Relaxed structures from a DFT study of atomic Cl adsorbed on bare TiN(111), ending in Ti

They can include metastable forms and reference structures, such as a clean host or a free molecule. Learned potentials proposed many of the starting structures, and made any amorphous part.

A slab (ClN36O12Ti48, net moment 8.3 μB), relaxed in r2SCAN+rVV10 with the first 48 atoms held:
97
Lattice="10.3475 0 0 -5.1737 8.9612 0 0 0 25" pbc="T T F"
O 1.725 0 5
O 6.898 0 5
O -0.862 1.494 5
O 4.311 1.494 5
O 1.725 2.987 5
O 6.898 2.987 5
O -0.862 4.481 5
O 4.311 4.481 5
O -3.449 5.974 5
O 1.725 5.974 5
O -0.862 7.468 5
O 4.311 7.468 5
Ti 3.449 0 5.95
Ti 8.623 0 5.95
Ti 0.862 1.494 5.95
Ti 6.036 1.494 5.95
Ti -1.725 2.987 5.95
Ti 3.449 2.987 5.95
Ti 0.862 4.481 5.95
Ti 6.036 4.481 5.95
Ti -1.725 5.974 5.95
Ti 3.449 5.974 5.95
Ti -4.311 7.468 5.95
Ti 0.862 7.468 5.95
N 0 0 7.17
N 5.174 0 7.17
N 2.587 1.494 7.17
N 7.761 1.494 7.17
N 0 2.987 7.17
N 5.174 2.987 7.17
N -2.587 4.481 7.17
N 2.587 4.481 7.17
N 0 5.974 7.17
N 5.174 5.974 7.17
N -2.587 7.468 7.17
N 2.587 7.468 7.17
Ti 1.725 0 8.389
Ti 6.898 0 8.389
Ti -0.862 1.494 8.389
Ti 4.311 1.494 8.389
Ti 1.725 2.987 8.389
Ti 6.898 2.987 8.389
Ti -0.862 4.481 8.389
Ti 4.311 4.481 8.389
Ti -3.449 5.974 8.389
Ti 1.725 5.974 8.389
Ti -0.862 7.468 8.389
Ti 4.311 7.468 8.389
N 3.45 0.005 9.632
N 8.627 0.002 9.629
N 0.866 1.497 9.632
N 6.038 1.497 9.627
N -1.721 2.992 9.629
N 3.45 2.989 9.633
N 0.864 4.484 9.627
N 6.037 4.482 9.629
N -1.725 5.979 9.629
N 3.449 5.976 9.629
N -4.31 7.471 9.627
N 0.864 7.473 9.629
Ti 0.005 0.005 10.869
Ti 5.17 0.004 10.869
Ti 2.587 1.493 10.872
Ti 7.765 1.493 10.863
Ti 0.005 2.986 10.869
Ti 5.169 2.987 10.87
Ti -2.586 4.482 10.867
Ti 2.588 4.477 10.87
Ti -0.002 5.978 10.863
Ti 5.172 5.971 10.865
Ti -2.585 7.475 10.869
Ti 2.587 7.469 10.867
N 1.727 0.005 12.105
N 6.904 0.003 12.08
N 4.316 1.499 12.104
N 9.474 1.499 12.076
N 1.727 2.993 12.104
N 6.903 2.994 12.079
N -0.862 4.487 12.08
N 4.322 4.498 12.078
N -3.446 5.976 12.079
N 1.728 5.982 12.079
N -0.852 7.46 12.076
N 4.311 7.471 12.079
Ti 8.633 0.014 13.21
Ti 0.853 1.504 13.207
Ti 6.073 1.501 13.206
Ti -1.715 2.994 13.209
Ti 3.463 3.011 13.208
Ti 0.85 4.517 13.206
Ti 6.038 4.489 13.212
Ti -1.718 5.99 13.21
Ti 3.455 5.98 13.212
Ti 0.863 7.48 13.209
Ti 6.027 7.451 13.205
Ti -1.71 8.958 13.207
Cl 2.591 1.502 15.001

A slab (ClN36O12Ti48, net moment 8.6 μB), relaxed in r2SCAN+rVV10 with the first 48 atoms held:
97
Lattice="10.3475 0 0 -5.1737 8.9612 0 0 0 25" pbc="T T F"
O 1.725 0 5
O 6.898 0 5
O -0.862 1.494 5
O 4.311 1.494 5
O 1.725 2.987 5
O 6.898 2.987 5
O -0.862 4.481 5
O 4.311 4.481 5
O -3.449 5.974 5
O 1.725 5.974 5
O -0.862 7.468 5
O 4.311 7.468 5
Ti 3.449 0 5.95
Ti 8.623 0 5.95
Ti 0.862 1.494 5.95
Ti 6.036 1.494 5.95
Ti -1.725 2.987 5.95
Ti 3.449 2.987 5.95
Ti 0.862 4.481 5.95
Ti 6.036 4.481 5.95
Ti -1.725 5.974 5.95
Ti 3.449 5.974 5.95
Ti -4.311 7.468 5.95
Ti 0.862 7.468 5.95
N 0 0 7.17
N 5.174 0 7.17
N 2.587 1.494 7.17
N 7.761 1.494 7.17
N 0 2.987 7.17
N 5.174 2.987 7.17
N -2.587 4.481 7.17
N 2.587 4.481 7.17
N 0 5.974 7.17
N 5.174 5.974 7.17
N -2.587 7.468 7.17
N 2.587 7.468 7.17
Ti 1.725 0 8.389
Ti 6.898 0 8.389
Ti -0.862 1.494 8.389
Ti 4.311 1.494 8.389
Ti 1.725 2.987 8.389
Ti 6.898 2.987 8.389
Ti -0.862 4.481 8.389
Ti 4.311 4.481 8.389
Ti -3.449 5.974 8.389
Ti 1.725 5.974 8.389
Ti -0.862 7.468 8.389
Ti 4.311 7.468 8.389
N 3.452 0.002 9.629
N 8.626 0.004 9.629
N 0.865 1.495 9.632
N 6.038 1.498 9.629
N -1.722 2.991 9.632
N 3.45 2.991 9.63
N 0.863 4.484 9.632
N 6.036 4.484 9.632
N -1.722 5.976 9.632
N 3.449 5.978 9.629
N -4.309 7.47 9.63
N 0.865 7.473 9.632
Ti 5.173 0.004 10.866
Ti 2.59 1.493 10.865
Ti 7.763 1.498 10.87
Ti 0.004 2.983 10.865
Ti 5.173 2.986 10.867
Ti 2.585 4.483 10.871
Ti 7.755 4.482 10.866
Ti 0.003 5.98 10.866
Ti 5.172 5.976 10.864
Ti -2.584 7.467 10.871
Ti 2.59 7.469 10.866
Ti 5.173 8.96 10.867
N 1.73 0.002 12.081
N 6.903 0.008 12.081
N -0.855 1.5 12.085
N 4.314 1.498 12.093
N 1.723 2.988 12.086
N 6.9 2.997 12.085
N -0.86 4.486 12.069
N 4.31 4.486 12.081
N -3.448 5.974 12.086
N 1.723 5.982 12.085
N -0.855 7.471 12.085
N 4.314 7.472 12.093
Ti 8.632 0.022 13.211
Ti 0.878 1.487 13.204
Ti 6.05 1.512 13.211
Ti -1.72 2.996 13.23
Ti 3.443 3.002 13.21
Ti 0.867 4.492 13.231
Ti 6.023 4.491 13.204
Ti -1.717 5.984 13.231
Ti 3.443 5.979 13.211
Ti -4.296 7.47 13.21
Ti 0.876 7.492 13.203
Ti -1.717 8.958 13.211
Cl -0.858 4.488 15.043

A slab (ClN36O12Ti48, net moment 5.8 μB), relaxed in rev-vdW-DF2 with the first 48 atoms held:
97
Lattice="10.362 0 0 -5.181 8.9737 0 0 0 25.035" pbc="T T F"
O 1.727 0 5.007
O 6.908 0 5.007
O -0.863 1.496 5.007
O 4.317 1.496 5.007
O 1.727 2.991 5.007
O 6.908 2.991 5.007
O -0.863 4.487 5.007
O 4.317 4.487 5.007
O -3.454 5.982 5.007
O 1.727 5.982 5.007
O -0.863 7.479 5.007
O 4.317 7.479 5.007
Ti 3.454 0 5.958
Ti 8.635 0 5.958
Ti 0.863 1.496 5.958
Ti 6.045 1.496 5.958
Ti -1.727 2.991 5.958
Ti 3.454 2.991 5.958
Ti 0.863 4.487 5.958
Ti 6.045 4.487 5.958
Ti -1.727 5.982 5.958
Ti 3.454 5.982 5.958
Ti -4.317 7.479 5.958
Ti 0.863 7.479 5.958
N 0 0 7.18
N 5.181 0 7.18
N 2.591 1.496 7.18
N 7.772 1.496 7.18
N 0 2.991 7.18
N 5.181 2.991 7.18
N -2.591 4.487 7.18
N 2.591 4.487 7.18
N 0 5.982 7.18
N 5.181 5.982 7.18
N -2.591 7.479 7.18
N 2.591 7.479 7.18
Ti 1.727 0 8.401
Ti 6.908 0 8.401
Ti -0.863 1.496 8.401
Ti 4.317 1.496 8.401
Ti 1.727 2.991 8.401
Ti 6.908 2.991 8.401
Ti -0.863 4.487 8.401
Ti 4.317 4.487 8.401
Ti -3.454 5.982 8.401
Ti 1.727 5.982 8.401
Ti -0.863 7.479 8.401
Ti 4.317 7.479 8.401
N 3.455 0.005 9.643
N 8.637 0.002 9.64
N 0.867 1.499 9.643
N 6.045 1.499 9.638
N -1.724 2.995 9.639
N 3.454 2.993 9.643
N 0.865 4.489 9.639
N 6.046 4.489 9.64
N -1.726 5.986 9.64
N 3.455 5.985 9.64
N -4.316 7.482 9.638
N 0.865 7.482 9.639
Ti 0.004 0.004 10.881
Ti 5.179 0.003 10.881
Ti 2.59 1.495 10.881
Ti 7.772 1.496 10.875
Ti 0.003 2.991 10.881
Ti 5.178 2.992 10.882
Ti -2.589 4.488 10.881
Ti 2.592 4.485 10.882
Ti 0 5.983 10.874
Ti 5.181 5.983 10.876
Ti -2.589 7.483 10.881
Ti 2.591 7.48 10.881
N 1.729 0.003 12.126
N 6.912 0.004 12.107
N 4.322 1.5 12.125
N 9.484 1.5 12.104
N 1.729 2.997 12.125
N 6.911 2.996 12.106
N -0.863 4.492 12.107
N 4.328 4.505 12.104
N -3.453 5.985 12.106
N 1.729 5.988 12.106
N -0.853 7.468 12.104
N 4.319 7.48 12.106
Ti 3.463 -0.001 13.217
Ti 8.645 0.008 13.215
Ti 0.859 1.503 13.217
Ti 6.074 1.503 13.213
Ti -1.719 3 13.214
Ti 3.463 3.008 13.217
Ti 0.855 4.517 13.213
Ti 6.047 4.492 13.216
Ti -1.725 5.995 13.215
Ti 3.456 5.987 13.216
Ti 0.866 7.49 13.214
Ti 6.038 7.466 13.212
Cl 2.594 1.503 15.018

A slab (ClN36O12Ti48, net moment 5.3 μB), relaxed in vdW-DF2 with the first 48 atoms held:
97
Lattice="10.6041 0 0 -5.3021 9.1834 0 0 0 25.62" pbc="T T F"
O 1.768 0 5.124
O 7.069 0 5.124
O -0.883 1.531 5.124
O 4.418 1.531 5.124
O 1.768 3.061 5.124
O 7.069 3.061 5.124
O -0.883 4.592 5.124
O 4.418 4.592 5.124
O -3.535 6.122 5.124
O 1.768 6.122 5.124
O -0.883 7.653 5.124
O 4.418 7.653 5.124
Ti 3.534 0 6.098
Ti 8.837 0 6.098
Ti 0.883 1.531 6.098
Ti 6.186 1.531 6.098
Ti -1.768 3.061 6.098
Ti 3.534 3.061 6.098
Ti 0.883 4.592 6.098
Ti 6.186 4.592 6.098
Ti -1.768 6.122 6.098
Ti 3.534 6.122 6.098
Ti -4.418 7.653 6.098
Ti 0.883 7.653 6.098
N 0 0 7.348
N 5.302 0 7.348
N 2.651 1.531 7.348
N 7.953 1.531 7.348
N 0 3.061 7.348
N 5.302 3.061 7.348
N -2.651 4.592 7.348
N 2.651 4.592 7.348
N 0 6.122 7.348
N 5.302 6.122 7.348
N -2.651 7.653 7.348
N 2.651 7.653 7.348
Ti 1.768 0 8.597
Ti 7.069 0 8.597
Ti -0.883 1.531 8.597
Ti 4.418 1.531 8.597
Ti 1.768 3.061 8.597
Ti 7.069 3.061 8.597
Ti -0.883 4.592 8.597
Ti 4.418 4.592 8.597
Ti -3.535 6.122 8.597
Ti 1.768 6.122 8.597
Ti -0.883 7.653 8.597
Ti 4.418 7.653 8.597
N 3.534 0.006 9.867
N 8.84 0.002 9.861
N 0.889 1.533 9.867
N 6.187 1.533 9.86
N -1.764 3.064 9.861
N 3.534 3.061 9.868
N 0.885 4.594 9.861
N 6.186 4.592 9.861
N -1.768 6.126 9.861
N 3.534 6.123 9.861
N -4.417 7.655 9.86
N 0.884 7.657 9.861
Ti 0.006 0.003 11.132
Ti 5.298 0.004 11.132
Ti 2.65 1.529 11.144
Ti 7.957 1.53 11.125
Ti 0.006 3.06 11.132
Ti 5.298 3.059 11.133
Ti -2.65 4.592 11.131
Ti 2.651 4.587 11.133
Ti -0.003 6.126 11.125
Ti 5.3 6.119 11.127
Ti -2.651 7.659 11.132
Ti 2.651 7.654 11.131
N 1.77 0.004 12.42
N 7.074 0.003 12.386
N 4.419 1.534 12.42
N 9.703 1.534 12.382
N 1.77 3.063 12.42
N 7.073 3.065 12.385
N -0.884 4.597 12.386
N 4.43 4.611 12.382
N -3.534 6.123 12.385
N 1.769 6.128 12.385
N -0.872 7.639 12.382
N 4.418 7.654 12.385
Ti 8.846 0.006 13.524
Ti 0.854 1.537 13.53
Ti 6.222 1.537 13.518
Ti -1.759 3.07 13.522
Ti 3.556 3.098 13.529
Ti 0.871 4.627 13.518
Ti 6.189 4.595 13.525
Ti -1.767 6.133 13.524
Ti 3.535 6.127 13.525
Ti 6.175 7.634 13.517
Ti 0.887 7.665 13.522
Ti -1.746 9.161 13.53
Cl 2.654 1.537 15.364

A slab (ClN36O12Ti48, net moment 6.8 μB), relaxed in RPBE with the first 48 atoms held:
97
Lattice="10.4686 0 0 -5.2343 9.066 0 0 0 25.2925" pbc="T T F"
O 1.745 0 5.059
O 6.979 0 5.059
O -0.872 1.512 5.059
O 4.361 1.512 5.059
O 1.745 3.022 5.059
O 6.979 3.022 5.059
O -0.872 4.533 5.059
O 4.361 4.533 5.059
O -3.489 6.044 5.059
O 1.745 6.044 5.059
O -0.872 7.555 5.059
O 4.361 7.555 5.059
Ti 3.489 0 6.02
Ti 8.724 0 6.02
Ti 0.872 1.512 6.02
Ti 6.107 1.512 6.02
Ti -1.745 3.022 6.02
Ti 3.489 3.022 6.02
Ti 0.872 4.533 6.02
Ti 6.107 4.533 6.02
Ti -1.745 6.044 6.02
Ti 3.489 6.044 6.02
Ti -4.361 7.555 6.02
Ti 0.872 7.555 6.02
N 0 0 7.254
N 5.234 0 7.254
N 2.617 1.512 7.254
N 7.852 1.512 7.254
N 0 3.022 7.254
N 5.234 3.022 7.254
N -2.617 4.533 7.254
N 2.617 4.533 7.254
N 0 6.044 7.254
N 5.234 6.044 7.254
N -2.617 7.555 7.254
N 2.617 7.555 7.254
Ti 1.745 0 8.487
Ti 6.979 0 8.487
Ti -0.872 1.512 8.487
Ti 4.361 1.512 8.487
Ti 1.745 3.022 8.487
Ti 6.979 3.022 8.487
Ti -0.872 4.533 8.487
Ti 4.361 4.533 8.487
Ti -3.489 6.044 8.487
Ti 1.745 6.044 8.487
Ti -0.872 7.555 8.487
Ti 4.361 7.555 8.487
N 3.49 0.005 9.743
N 8.727 0.003 9.739
N 0.877 1.514 9.743
N 6.109 1.514 9.738
N -1.742 3.026 9.739
N 3.49 3.023 9.744
N 0.874 4.536 9.738
N 6.108 4.534 9.739
N -1.744 6.048 9.739
N 3.49 6.046 9.739
N -4.36 7.558 9.738
N 0.874 7.56 9.739
Ti 0.005 0.005 10.995
Ti 5.232 0.003 10.995
Ti 2.617 1.51 10.996
Ti 7.855 1.511 10.988
Ti 0.004 3.022 10.995
Ti 5.231 3.022 10.996
Ti -2.616 4.534 10.994
Ti 2.619 4.53 10.996
Ti -0.002 6.047 10.988
Ti 5.233 6.042 10.99
Ti -2.615 7.561 10.995
Ti 2.618 7.557 10.994
N 6.984 0.004 12.23
N 9.584 1.516 12.229
N 6.984 3.027 12.229
N -0.872 4.54 12.23
N 4.372 4.55 12.229
N -3.488 6.046 12.229
N 1.747 6.051 12.229
N -0.862 7.547 12.229
N 4.363 7.557 12.229
N 1.747 0.004 12.255
N 4.367 1.516 12.255
N 1.747 3.028 12.255
Ti 8.734 0.009 13.349
Ti 6.142 1.519 13.346
Ti -1.736 3.032 13.348
Ti 0.862 4.567 13.346
Ti -1.743 6.057 13.349
Ti 6.098 7.54 13.344
Ti 0.876 7.568 13.348
Ti 0.866 1.52 13.351
Ti 3.501 3.042 13.352
Ti 6.111 4.539 13.351
Ti 3.492 6.05 13.351
Ti -1.734 9.064 13.352
Cl 2.621 1.519 15.193
